Relaxed crystal structures

Nd3WO6(BO3) (P63), relaxed in r2SCAN:
{"group": "P6_3", "cell": {"a": 8.71, "c": 5.532}, "sites": [["Nd", "6c", 0.0841, 0.359, 0], ["W", "2b", "1/3", "2/3", 0.4588], ["B", "2a", 0, 0, 0.3424], ["O", "6c", 0.046, 0.1755, 0.3504], ["O", "6c", 0.1389, 0.621, 0.2329], ["O", "6c", 0.2003, 0.7287, 0.6615]]}

TlGe3TaO9 (P-6c2), relaxed in r2SCAN:
{"group": "P-6c2", "cell": {"a": 7.047, "c": 10.196}, "sites": [["Tl", "2e", "2/3", "1/3", 0], ["Ta", "2c", "1/3", "2/3", 0], ["Ge", "6k", 0.0733, 0.2889, 0.25], ["O", "6k", 0.2635, 0.1967, 0.25], ["O", "12l", 0.0999, 0.4396, 0.1102]]}

Ba4SrO(O2)4 (I4/mmm), relaxed in r2SCAN:
{"group": "I4/mmm", "cell": {"a": 3.779, "c": 32.974}, "sites": [["Sr", "2a", 0, 0, 0], ["Ba", "4e", 0, 0, 0.198], ["Ba", "4e", 0, 0, 0.408], ["O", "2b", 0, 0, 0.5], ["O", "4e", 0, 0, 0.0719], ["O", "4e", 0, 0, 0.1163], ["O", "4e", 0, 0, 0.2799], ["O", "4e", 0, 0, 0.3249]]}

RaBa3SrO(O2)4 (P4/nmm), relaxed in r2SCAN:
{"group": "P4/nmm", "origin": 2, "cell": {"a": 3.819, "c": 32.811}, "sites": [["Sr", "2c", 0.25, 0.25, 0.0369], ["Ba", "2c", 0.25, 0.25, 0.2356], ["Ra", "2c", 0.25, 0.25, 0.4461], ["Ba", "2c", 0.25, 0.25, 0.6601], ["Ba", "2c", 0.25, 0.25, 0.8702], ["O", "2c", 0.25, 0.25, 0.1094], ["O", "2c", 0.25, 0.25, 0.1541], ["O", "2c", 0.25, 0.25, 0.3171], ["O", "2c", 0.25, 0.25, 0.3622], ["O", "2c", 0.25, 0.25, 0.5315], ["O", "2c", 0.25, 0.25, 0.5769], ["O", "2c", 0.25, 0.25, 0.742], ["O", "2c", 0.25, 0.25, 0.7872], ["O", "2c", 0.25, 0.25, 0.9615]]}

RaBa3SrO(O2)4 (I4mm), relaxed in r2SCAN:
{"group": "I4mm", "cell": {"a": 3.817, "c": 98.675}, "sites": [["Sr", "2a", 0, 0, 0], ["Sr", "2a", 0, 0, 0.6665], ["Sr", "2a", 0, 0, 0.191], ["Ba", "2a", 0, 0, 0.5306], ["Ba", "2a", 0, 0, 0.0658], ["Ba", "2a", 0, 0, 0.6004], ["Ba", "2a", 0, 0, 0.1356], ["Ba", "2a", 0, 0, 0.7219], ["Ba", "2a", 0, 0, 0.2571], ["Ba", "2a", 0, 0, 0.3995], ["Ba", "2a", 0, 0, 0.9342], ["Ba", "2a", 0, 0, 0.4694], ["Ra", "2a", 0, 0, 0.7924], ["Ra", "2a", 0, 0, 0.3283], ["Ra", "2a", 0, 0, 0.8642], ["O", "2a", 0, 0, 0.5], ["O", "2a", 0, 0, 0.166], ["O", "2a", 0, 0, 0.6916], ["O", "2a", 0, 0, 0.0239], ["O", "2a", 0, 0, 0.0387], ["O", "2a", 0, 0, 0.5582], ["O", "2a", 0, 0, 0.5732], ["O", "2a", 0, 0, 0.093], ["O", "2a", 0, 0, 0.108], ["O", "2a", 0, 0, 0.6275], ["O", "2a", 0, 0, 0.6424], ["O", "2a", 0, 0, 0.2152], ["O", "2a", 0, 0, 0.23], ["O", "2a", 0, 0, 0.7494], ["O", "2a", 0, 0, 0.7645], ["O", "2a", 0, 0, 0.2848], ["O", "2a", 0, 0, 0.2999], ["O", "2a", 0, 0, 0.8207], ["O", "2a", 0, 0, 0.8358], ["O", "2a", 0, 0, 0.3567], ["O", "2a", 0, 0, 0.3718], ["O", "2a", 0, 0, 0.8921], ["O", "2a", 0, 0, 0.9071], ["O", "2a", 0, 0, 0.4268], ["O", "2a", 0, 0, 0.4418], ["O", "2a", 0, 0, 0.9613], ["O", "2a", 0, 0, 0.9761]]}

Ra3BaSrO(O2)4 (P4/nmm), relaxed in r2SCAN:
{"group": "P4/nmm", "origin": 2, "cell": {"a": 3.88, "c": 32.999}, "sites": [["Sr", "2c", 0.25, 0.25, 0.0365], ["Ba", "2c", 0.25, 0.25, 0.2355], ["Ra", "2c", 0.25, 0.25, 0.4467], ["Ra", "2c", 0.25, 0.25, 0.6597], ["Ra", "2c", 0.25, 0.25, 0.8705], ["O", "2c", 0.25, 0.25, 0.1091], ["O", "2c", 0.25, 0.25, 0.1537], ["O", "2c", 0.25, 0.25, 0.3174], ["O", "2c", 0.25, 0.25, 0.3625], ["O", "2c", 0.25, 0.25, 0.5307], ["O", "2c", 0.25, 0.25, 0.5757], ["O", "2c", 0.25, 0.25, 0.7423], ["O", "2c", 0.25, 0.25, 0.7872], ["O", "2c", 0.25, 0.25, 0.9623]]}

Ba3SrCaO(O2)4 (P4/nmm), relaxed in r2SCAN:
{"group": "P4/nmm", "origin": 2, "cell": {"a": 3.715, "c": 32.078}, "sites": [["Ca", "2c", 0.25, 0.25, 0.0338], ["Ba", "2c", 0.25, 0.25, 0.2297], ["Ba", "2c", 0.25, 0.25, 0.4459], ["Ba", "2c", 0.25, 0.25, 0.6624], ["Sr", "2c", 0.25, 0.25, 0.8777], ["O", "2c", 0.25, 0.25, 0.102], ["O", "2c", 0.25, 0.25, 0.1476], ["O", "2c", 0.25, 0.25, 0.3146], ["O", "2c", 0.25, 0.25, 0.3608], ["O", "2c", 0.25, 0.25, 0.531], ["O", "2c", 0.25, 0.25, 0.5772], ["O", "2c", 0.25, 0.25, 0.748], ["O", "2c", 0.25, 0.25, 0.7944], ["O", "2c", 0.25, 0.25, 0.9633]]}
